Relaxed surfaces of Zr4Pd2O (Fd-3m)

Miller indices refer to the conventional cell with roughly a = 12.4 Å. A slab's termination, or an adsorbate's site, needn't be the most stable one. Unless it was free, the lattice is the bulk crystal's, which may come from another functional.

A (111) slab (8 O, 16 Pd and 32 Zr atoms), relaxed in PBEsol with the first 21 atoms held:
56
Lattice="8.7568 0 0 -4.3784 7.5836 0 0 0 27.6598" pbc="T T F"
Zr 4.982 0.348 12.208
Zr 8.154 0.348 12.208
Zr 6.568 3.095 12.208
O 0 2.528 12.609
O 4.378 2.528 12.609
Zr -2.189 6.32 12.609
O 2.189 6.32 12.609
Zr 2.189 1.961 13.01
Zr 0.603 4.707 13.01
Zr 3.775 4.707 13.01
Pd -2.189 4.509 14.65
Pd -3.757 7.225 14.65
Pd -0.621 7.225 14.65
Zr -0.603 2.18 14.797
Zr 4.982 2.18 14.797
Zr 2.189 7.016 14.797
Pd 2.189 3.792 15.157
Zr 2.189 1.264 16.184
O 6.568 1.264 16.184
Zr 0 5.056 16.184
Zr 4.378 5.056 16.184
Pd -2.189 6.32 7.389
Zr 2.189 2.023 7.638
Zr 0.657 4.676 7.638
Zr 3.721 4.676 7.638
Pd -0.666 2.143 7.861
Pd 5.045 2.143 7.861
Pd 2.189 7.089 7.861
O 2.189 3.792 9.03
Zr -2.189 4.102 8.954
Zr -4.11 7.428 8.954
Zr -0.269 7.428 8.954
Pd 6.568 1.264 10.095
Zr 0.546 2.843 10.355
Zr 3.833 2.843 10.355
Zr 2.189 5.689 10.355
Pd 2.189 0.631 10.642
Pd -0.548 5.372 10.642
Pd 4.926 5.372 10.642
Pd -2.189 6.32 17.286
Zr 4.955 0.333 17.498
Zr 8.18 0.333 17.498
Zr 6.568 3.126 17.498
Pd 0.762 2.968 17.762
Pd 3.616 2.968 17.762
Pd 2.189 5.44 17.762
Zr 2.189 0.563 19.408
Zr -0.607 5.406 19.408
Zr 4.985 5.406 19.408
O -2.189 3.816 19.744
O -4.358 7.572 19.744
O -0.021 7.572 19.744
Zr -0.611 2.175 19.918
Zr 4.99 2.175 19.918
Zr 2.189 7.025 19.918
Zr 2.189 3.792 20.008

A (110) slab (12 O, 24 Pd and 48 Zr atoms), relaxed in PBEsol with the first 28 atoms held:
84
Lattice="8.7568 0 0 0 12.384 0 0 0 26.5674" pbc="T T F"
Zr 4.982 1.548 11.897
Zr 8.154 1.548 11.897
Pd 2.189 5.753 11.878
Pd 6.568 6.631 11.878
Zr 0.603 10.836 11.897
Zr 3.775 10.836 11.897
Zr 2.189 3.096 12.5
O 6.568 3.096 12.5
O 2.189 9.288 12.5
Zr 6.568 9.288 12.5
Pd 2.189 0.439 13.121
Zr 4.982 4.644 13.103
Zr 8.154 4.644 13.103
Zr 0.603 7.74 13.103
Zr 3.775 7.74 13.103
Pd 6.568 11.945 13.121
Zr 0 0 14.689
Zr 4.378 0 14.689
Zr 6.568 2.401 14.689
Pd 0.621 2.657 14.689
Pd 3.757 2.657 14.689
Zr 2.189 5.497 14.689
O 0 6.192 14.689
O 4.378 6.192 14.689
Zr 6.568 6.887 14.689
Pd 5 9.727 14.689
Pd 8.135 9.727 14.689
Zr 2.189 9.983 14.689
Pd 2.189 0.469 7.651
Pd 6.568 11.915 7.651
Zr 4.922 4.578 7.824
Zr 8.213 4.578 7.824
Zr 0.543 7.806 7.824
Zr 3.835 7.806 7.824
Zr 2.189 3.068 7.944
Zr 6.568 9.316 7.944
O 6.568 3.124 8.159
O 2.189 9.26 8.159
Pd 2.189 5.671 8.547
Pd 6.568 6.713 8.547
Zr 4.98 1.564 8.732
Zr 8.155 1.564 8.732
Zr 0.601 10.82 8.732
Zr 3.777 10.82 8.732
O 0 0 10.304
O 4.378 0 10.304
Zr 2.189 0.698 10.308
Pd 0.77 3.533 10.267
Pd 3.608 3.533 10.267
Zr 0 6.192 10.331
Zr 4.378 6.192 10.331
Pd 5.148 8.851 10.267
Pd 7.987 8.851 10.267
Zr 6.568 11.686 10.308
Zr 6.568 3.8 10.355
Zr 2.189 8.584 10.355
Pd 2.189 0.482 16.177
Pd 6.568 11.902 16.177
Zr 4.977 4.673 16.296
Zr 8.159 4.673 16.296
Zr 0.598 7.711 16.296
Zr 3.78 7.711 16.296
O 6.568 3.11 16.848
O 2.189 9.274 16.848
Zr 2.189 3.118 16.886
Zr 6.568 9.266 16.886
Zr 4.982 1.538 17.475
Zr 8.154 1.538 17.475
Zr 0.603 10.846 17.475
Zr 3.775 10.846 17.475
Pd 2.189 5.753 17.609
Pd 6.568 6.631 17.609
O 0 0 18.811
O 4.378 0 18.811
Zr 2.189 0.714 18.946
Pd 0.534 3.528 18.927
Pd 3.845 3.528 18.927
Pd 4.912 8.856 18.927
Pd 8.223 8.856 18.927
Zr 6.568 11.67 18.946
Zr 6.568 3.768 18.96
Zr 0 6.192 19.036
Zr 4.378 6.192 19.036
Zr 2.189 8.615 18.96

A (100) slab (8 O, 16 Pd and 32 Zr atoms), relaxed in PBEsol with the first 23 atoms held:
56
Lattice="8.7568 0 0 0 8.7568 0 0 0 26.5308" pbc="T T F"
Zr 2.189 4.378 11.449
Pd 5 4.378 11.705
Pd 8.135 4.378 11.705
O 2.189 2.189 12.144
Zr 6.568 2.189 12.144
O 2.189 6.568 12.144
Zr 6.568 6.568 12.144
Pd 5 0 12.583
Pd 8.135 0 12.583
Zr 2.189 0 12.839
Zr 0.603 2.792 13.692
Zr 3.775 2.792 13.692
Zr 0.603 5.964 13.692
Zr 3.775 5.964 13.692
Zr 6.568 4.378 14.545
Pd 6.568 1.568 14.801
Pd 6.568 7.189 14.801
Zr 0 0 15.24
Zr 4.378 0 15.24
O 0 4.378 15.24
O 4.378 4.378 15.24
Pd 2.189 1.568 15.679
Pd 2.189 7.189 15.679
Zr 4.907 1.481 7.696
Zr 8.228 1.481 7.696
Zr 4.907 7.276 7.696
Zr 8.228 7.276 7.696
Pd 2.189 2.729 8.454
Pd 2.189 6.028 8.454
Zr 2.189 0 8.578
Zr 0.114 4.378 8.987
Zr 4.264 4.378 8.987
O 4.415 0 9.222
O 8.721 0 9.222
Pd 6.568 2.899 9.466
Pd 6.568 5.858 9.466
Zr 6.568 0 9.905
Zr 0.596 1.621 10.627
Zr 3.783 1.621 10.627
Zr 0.596 7.136 10.627
Zr 3.783 7.136 10.627
Zr 2.189 4.378 15.986
Zr 4.927 2.726 16.767
Zr 8.208 2.726 16.767
Zr 4.927 6.031 16.767
Zr 8.208 6.031 16.767
Zr 6.568 0 17.729
Pd 0.636 0 17.773
Pd 3.742 0 17.773
O 6.568 2.315 18.082
O 6.568 6.442 18.082
Zr 2.189 2.061 18.39
Zr 2.189 6.696 18.39
Pd 0.755 4.378 18.509
Pd 3.624 4.378 18.509
Zr 6.568 4.378 18.734

A (311) slab (12 O, 24 Pd and 48 Zr atoms), relaxed in PBEsol with the first 33 atoms held:
84
Lattice="8.7568 0 0 -4.3784 14.5215 0 0 0 25.8968" pbc="T T F"
Zr -2.189 7.625 10.929
O 0 2.64 11.234
O 4.378 2.64 11.234
O -2.189 9.901 11.234
Zr 2.189 9.901 11.234
Zr -2.189 12.178 11.539
Pd 0.621 12.069 11.77
Pd 3.757 12.069 11.77
Zr 6.568 2.344 11.862
Zr 0.603 0.546 11.958
Zr 3.775 0.546 11.958
Pd 2.189 5.37 12.035
Pd 6.568 4.995 12.83
Zr -0.603 9.787 12.891
Zr 4.982 9.787 12.891
Zr 0 6.601 13.101
Zr 4.378 6.601 13.101
O -2.189 13.861 13.101
Zr 2.189 13.861 13.101
Zr 0.603 3.415 13.31
Zr 3.775 3.415 13.31
Pd 2.189 8.206 13.372
Pd -2.189 7.831 14.167
Zr -3.775 12.656 14.244
Zr -0.603 12.656 14.244
Zr 2.189 10.857 14.339
Pd 5 1.133 14.432
Pd 8.135 1.133 14.432
Zr 2.189 1.024 14.663
O 2.189 3.3 14.968
Zr 6.568 3.3 14.968
O 0 10.561 14.968
O 4.378 10.561 14.968
Zr 2.189 1.993 7.718
O 0.144 8.971 7.828
O 4.234 8.971 7.828
O 6.568 2.25 7.89
Zr 6.568 4.287 7.964
Pd 0.612 4.2 8.19
Pd 3.766 4.2 8.19
Zr -0.623 7.133 8.262
Zr 5.001 7.133 8.262
Zr 2.189 9.054 8.251
Pd -2.189 12.002 8.61
Zr 4.987 1.869 9.199
Zr 8.148 1.869 9.199
Zr 2.189 6 9.271
Pd 2.189 11.635 9.329
Zr 0.025 13.257 9.33
Zr 4.354 13.257 9.33
O 6.568 5.95 9.429
Zr -0.594 9.997 9.511
Zr 4.973 9.997 9.511
Pd 2.189 0.276 9.63
Pd 2.189 14.314 10.441
Zr 2.189 2.977 10.601
Zr -0.587 4.77 10.56
Zr 4.966 4.77 10.56
Pd 0.658 7.687 10.759
Pd 3.72 7.687 10.759
Zr 2.189 5.566 15.201
Pd -0.718 5.55 15.454
Pd 5.096 5.55 15.454
Zr 0.546 8.431 15.61
Zr 3.832 8.431 15.61
Zr -2.189 10.253 15.716
Pd 2.189 13.349 15.866
Pd -2.189 12.909 16.548
Zr 0.554 3.225 16.586
Zr 3.825 3.225 16.586
O 2.189 7.249 16.64
Zr 0.047 0.002 16.862
Zr 4.331 0.002 16.862
Pd 6.568 1.571 16.898
Zr 6.568 7.186 17.032
Zr 0.563 11.352 16.975
Zr 3.815 11.352 16.975
Pd 2.189 1.382 17.688
Zr 0.638 6.075 17.838
Zr 3.741 6.075 17.838
Zr 6.568 4.188 17.909
Pd -0.692 9.192 17.969
Pd 5.071 9.192 17.969
Zr 2.189 8.885 18.113

A (331) slab (16 O, 32 Pd and 64 Zr atoms), relaxed in PBEsol with the first 46 atoms held:
112
Lattice="8.7568 0 0 4.3784 19.085 0 0 0 26.2096" pbc="T T F"
Zr 6.568 16.4 11.215
Pd 9.378 16.648 11.157
Pd 12.514 16.648 11.157
Zr 3.775 9.179 11.288
Zr 9.36 9.179 11.288
Zr 4.982 2.875 11.534
Zr 8.154 2.875 11.534
Zr 2.189 4.52 11.766
O 6.568 4.52 11.766
Zr 4.378 14.063 11.766
Zr 8.757 14.063 11.766
Zr 4.982 6.165 11.998
Zr 8.154 6.165 11.998
Zr 4.982 18.947 12.245
Zr 8.154 18.947 12.245
Zr 10.946 11.726 12.317
Pd 5 11.477 12.376
Pd 8.135 11.477 12.376
Pd 2.189 2.077 12.981
Zr 6.568 8.712 13.027
Pd 6.568 1.222 13.182
O 4.378 8.036 13.187
O 8.757 8.036 13.187
Pd 10.946 14.85 13.191
O 6.568 17.578 13.187
Zr 10.946 17.578 13.187
Zr 2.189 7.359 13.346
Pd 6.568 13.995 13.393
Pd 3.757 4.595 13.998
Pd 9.378 4.595 13.998
Zr 6.568 4.346 14.056
Zr 4.982 16.21 14.129
Zr 8.154 16.21 14.129
Zr 3.775 9.906 14.375
Zr 9.36 9.906 14.375
Zr 4.378 2.009 14.607
Zr 8.757 2.009 14.607
Zr 6.568 11.551 14.607
O 10.946 11.551 14.607
Zr 3.775 13.197 14.839
Zr 9.36 13.197 14.839
Zr 4.982 6.893 15.086
Zr 8.154 6.893 15.086
Pd 9.378 18.508 15.217
Pd 12.514 18.508 15.217
Zr 6.568 18.757 15.158
Zr 2.189 3.6 7.541
Pd 2.189 0.999 7.663
Zr 6.568 12.251 7.818
O 4.704 13.089 7.847
O 8.431 13.089 7.847
O 6.568 3.204 7.908
Pd 2.189 6.304 7.906
Pd 10.946 18.904 7.929
Zr 4.964 2.089 8.511
Zr 8.172 2.089 8.511
Zr 2.189 9.224 8.496
Pd 4.944 9.667 8.491
Pd 8.191 9.667 8.491
Zr 5.009 14.911 8.746
Zr 8.126 14.911 8.746
Zr 4.521 7.018 8.906
Zr 8.614 7.018 8.906
O 6.568 16.546 8.914
Zr 10.946 16.53 8.897
Zr 4.991 18.161 9.136
Zr 8.144 18.161 9.136
Zr 3.751 11.97 9.352
Zr 9.385 11.97 9.352
Pd 3.689 4.473 9.497
Pd 9.446 4.473 9.497
Zr 6.568 4.609 9.49
Pd 10.946 14.141 10.115
Zr 2.189 1.662 10.208
O 4.377 0.974 10.347
O 8.758 0.974 10.347
Pd 6.568 7.766 10.408
Zr 6.568 10.532 10.379
O 10.946 10.538 10.353
Pd 6.568 13.27 10.511
Zr 6.568 0.283 10.551
Pd 2.189 6.962 10.557
Zr 10.946 15.778 15.801
Pd 6.568 9.212 15.921
Pd 2.189 2.78 15.977
O 6.568 5.514 15.985
Zr 2.189 5.621 15.956
O 4.348 15.071 15.99
O 8.787 15.071 15.99
Pd 2.189 8.312 16.134
Zr 6.568 14.399 16.249
Pd 6.568 1.867 16.422
Zr 10.946 11.285 16.846
Pd 4.949 11.614 16.802
Pd 8.186 11.614 16.802
Zr 4.952 4.051 16.874
Zr 8.183 4.051 16.874
Zr 4.987 16.917 17.203
Zr 8.148 16.917 17.203
Zr 4.423 8.926 17.426
Zr 8.713 8.926 17.426
O 6.568 18.538 17.497
Zr 10.946 18.52 17.511
Zr 0.603 1.028 17.592
Zr 3.775 1.028 17.592
Zr 3.773 13.902 17.798
Zr 9.362 13.902 17.798
Zr 6.568 6.587 17.872
Pd 3.81 6.263 17.975
Pd 9.326 6.263 17.975
Zr 2.189 3.771 18.382
Pd 10.946 16.052 18.461

A (211) slab (20 O, 40 Pd and 80 Zr atoms), relaxed in PBEsol with the first 52 atoms held:
140
Lattice="8.7568 0 0 0 21.4497 0 0 0 27.6393" pbc="T T F"
Zr 0.603 3.174 11.64
Zr 3.775 3.174 11.64
Zr 0.603 8.536 11.64
Zr 3.775 8.536 11.64
Pd 0.621 15.834 11.651
Pd 3.757 15.834 11.651
Pd 6.568 1.534 11.838
Zr 6.568 10.324 11.859
Zr 6.568 15.686 11.859
Pd 2.189 1.026 12.556
O 2.189 7.15 12.556
Zr 6.568 7.15 12.556
Pd 2.189 13.273 12.556
Zr 2.189 17.875 12.556
O 6.568 17.875 12.556
Zr 6.568 3.976 13.252
Pd 6.568 12.766 13.273
Zr 6.568 20.063 13.252
Zr 0.603 5.764 13.471
Zr 3.775 5.764 13.471
Zr 0.603 11.126 13.471
Zr 3.775 11.126 13.471
Pd 0.621 19.916 13.461
Pd 3.757 19.916 13.461
O 0 3.575 13.82
O 4.378 3.575 13.82
Zr 0 14.3 13.82
Zr 4.378 14.3 13.82
Zr 4.982 1.386 14.168
Zr 8.154 1.386 14.168
Pd 5 8.684 14.178
Pd 8.135 8.684 14.178
Zr 4.982 17.474 14.168
Zr 8.154 17.474 14.168
Zr 2.189 3.174 14.387
Zr 2.189 8.536 14.387
Pd 2.189 15.834 14.366
Zr 2.189 0 15.084
O 6.568 0 15.084
Pd 6.568 6.123 15.084
O 2.189 10.725 15.084
Zr 6.568 10.725 15.084
Pd 6.568 15.326 15.084
Pd 2.189 5.616 15.801
Zr 2.189 12.913 15.78
Zr 2.189 18.276 15.78
Zr 4.982 3.976 15.999
Zr 8.154 3.976 15.999
Pd 5 12.766 15.989
Pd 8.135 12.766 15.989
Zr 4.982 20.063 15.999
Zr 8.154 20.063 15.999
Zr 6.568 21.318 7.628
Zr 2.189 10.722 7.7
Pd 2.189 5.934 7.847
O 2.189 21.14 7.866
Zr 6.568 12.976 8.306
Zr 6.568 18.292 8.362
Pd 6.568 5.603 8.534
Pd 0.538 12.749 8.525
Pd 3.84 12.749 8.525
Zr 0.586 20.002 8.474
Zr 3.792 20.002 8.474
Zr 0.5 3.95 8.57
Zr 3.878 3.95 8.57
Zr 4.399 7.236 8.638
Zr 8.736 7.236 8.638
O 0.008 17.845 8.761
O 4.371 17.845 8.761
Pd 5.024 1.461 9.113
Pd 8.112 1.461 9.113
Zr 5.006 15.718 9.147
Zr 8.129 15.718 9.147
Zr 2.189 1.319 9.189
Zr 4.957 10.345 9.181
Zr 8.178 10.345 9.181
Pd 2.189 8.636 9.27
Zr 2.189 17.429 9.272
Pd 6.568 8.159 9.944
Zr 2.189 14.387 9.863
O 2.189 3.544 10.034
Zr 6.568 3.54 10.111
O 6.568 14.298 10.078
Pd 6.568 20.488 10.081
Zr 2.189 5.793 10.682
Zr 2.189 11.167 10.716
Pd 2.189 19.851 10.834
Pd 4.961 5.724 10.866
Pd 8.174 5.724 10.866
Zr 4.971 12.958 11.008
Zr 8.164 12.958 11.008
Zr 4.96 18.304 11.006
Zr 8.175 18.304 11.006
Zr 0.036 0.014 11.288
Zr 4.342 0.014 11.288
O 0.003 10.743 11.312
O 4.375 10.743 11.312
Zr 0.049 7.165 16.317
Zr 4.329 7.165 16.317
O 4.387 17.876 16.358
O 8.748 17.876 16.358
Zr 0.576 10.28 16.616
Zr 3.803 10.28 16.616
Zr 0.561 15.656 16.64
Zr 3.817 15.656 16.64
Pd 0.635 1.501 16.727
Pd 3.744 1.501 16.727
Zr 6.568 1.379 16.921
Pd 6.568 8.721 16.9
Zr 6.568 17.43 17.023
O 6.568 3.601 17.583
Zr 2.189 3.719 17.601
O 2.189 14.27 17.562
Zr 6.568 14.14 17.716
Pd 2.189 20.455 17.659
Pd 2.189 7.968 17.873
Zr 6.568 5.849 18.181
Pd 6.568 19.932 18.259
Zr 6.568 11.1 18.409
Zr 0.593 12.847 18.469
Zr 3.785 12.847 18.469
Zr 0.6 18.272 18.487
Zr 3.778 18.272 18.487
Pd 0.519 5.768 18.56
Pd 3.86 5.768 18.56
O 4.432 10.721 18.866
O 8.703 10.721 18.866
Zr 4.38 21.433 18.889
Zr 8.755 21.433 18.889
Pd 5.08 15.844 19.03
Pd 8.055 15.844 19.03
Pd 2.189 1.573 19.076
Zr 4.906 3.243 19.079
Zr 8.229 3.243 19.079
Zr 4.886 8.51 19.054
Zr 8.249 8.51 19.054
Zr 2.189 10.383 19.052
Zr 2.189 15.662 19.223
O 2.189 17.644 19.7
Pd 6.568 1.243 19.796

A (210) slab (16 O, 32 Pd and 64 Zr atoms), relaxed in PBEsol with the first 42 atoms held:
112
Lattice="12.384 0 0 -6.192 13.8457 0 0 0 26.8626" pbc="T T F"
Zr 4.644 2.84 11.539
Pd 2.657 7.512 11.654
Zr 4.644 12.15 11.779
Zr 3.096 0 11.85
O 9.288 0 11.85
Zr 7.74 1.695 11.921
Zr 0 6.923 11.85
O 6.192 6.923 11.85
Pd -2.657 6.333 12.047
Zr -4.644 11.006 12.161
Pd 0.439 0.197 12.44
Zr 2.401 4.846 12.543
Zr 6.887 4.846 12.543
Pd 0.439 9.495 12.645
Zr 1.548 12.532 12.924
Pd 9.727 3.359 13.038
Zr 0 2.769 13.235
O 6.192 2.769 13.235
Zr 7.74 7.997 13.164
O -3.096 9.692 13.235
Zr 3.096 9.692 13.235
Zr -1.548 11.387 13.306
Pd 2.657 2.18 13.431
Zr 4.644 6.852 13.546
Pd 5.753 9.889 13.824
Zr 5.497 0.692 13.927
Zr 9.983 0.692 13.927
Pd -0.439 5.342 14.03
Zr -1.548 8.378 14.309
Pd -3.535 13.051 14.423
Zr 4.644 3.843 14.549
O 3.096 5.538 14.619
Zr 9.288 5.538 14.619
O 0 12.461 14.619
Zr 6.192 12.461 14.619
Zr 1.548 7.234 14.69
Pd 3.535 11.872 14.816
Zr 7.74 2.698 14.93
Pd 6.631 5.735 15.209
Zr -3.791 10.384 15.312
Zr 0.695 10.384 15.312
Pd 0.439 1.188 15.414
Zr 6.397 5.427 7.864
Pd 3.739 5.962 7.885
Pd 9.154 4.881 8.04
Zr 3.778 3.399 8.518
Zr -0.814 3.309 8.616
Pd 5.677 8.061 8.608
Zr 4.846 11.009 8.883
Pd 8.828 1.954 9.042
Zr 3.053 8.345 9.025
Zr 6.202 1.342 9.086
Zr -1.649 6.809 9.104
O 0.019 1.437 9.303
O -3.153 8.269 9.322
Zr 7.766 9.94 9.304
Pd 3.543 0.811 9.369
Zr 1.534 5.478 9.46
Zr -5.525 13.199 9.694
Pd 0.505 8.471 9.836
Pd 6.568 3.87 9.879
Zr 2.403 13.132 9.869
Zr 7.719 6.931 10.147
Pd -2.81 11.809 10.192
Zr 1.56 2.399 10.428
Zr -0.083 11.142 10.39
O 3.08 4.115 10.505
Zr 9.231 4.174 10.49
Zr 4.625 5.866 10.517
O 6.233 11.078 10.539
Pd 2.583 10.488 10.576
Zr 10.831 1.283 10.792
Pd -0.482 4.359 11.05
Zr 5.476 8.999 11.183
Zr -2.348 9.065 11.183
Pd -0.456 13.647 11.22
Zr 1.561 4.183 15.613
Pd 3.516 9.097 15.802
Zr 6.153 8.344 15.927
O 9.329 1.397 15.964
Zr 10.868 3.102 15.994
O -0.019 8.355 15.981
Zr 1.569 13.517 15.984
Zr 3.175 1.325 16.114
Pd 8.887 7.622 16.221
Zr -1.559 12.391 16.345
Pd 5.836 1.575 16.588
Zr -0.711 6.284 16.632
Zr 3.832 6.251 16.62
Pd 5.763 10.91 16.984
Zr 10.874 0.136 17.147
O 0.038 4.224 17.239
Pd 8.787 4.78 17.262
Zr -1.579 9.422 17.327
Zr 6.116 4.155 17.428
O -3.115 11.13 17.396
Zr -4.671 12.815 17.394
Pd 3.415 3.532 17.54
Zr 3.178 11.161 17.514
Zr 1.515 8.385 17.639
Pd 0.566 11.238 17.832
Zr 8.572 2.05 17.903
Zr 0.731 2.181 18.037
Pd 6.763 6.818 17.988
Zr 7.823 9.631 18.168
O 0.216 0.232 18.388
Zr 1.593 5.38 18.441
O 2.979 7.096 18.552
Zr 4.615 8.375 18.597
Zr -3.065 7.001 18.827
Zr -1.41 4.213 18.85
Pd -0.532 7.262 19.138
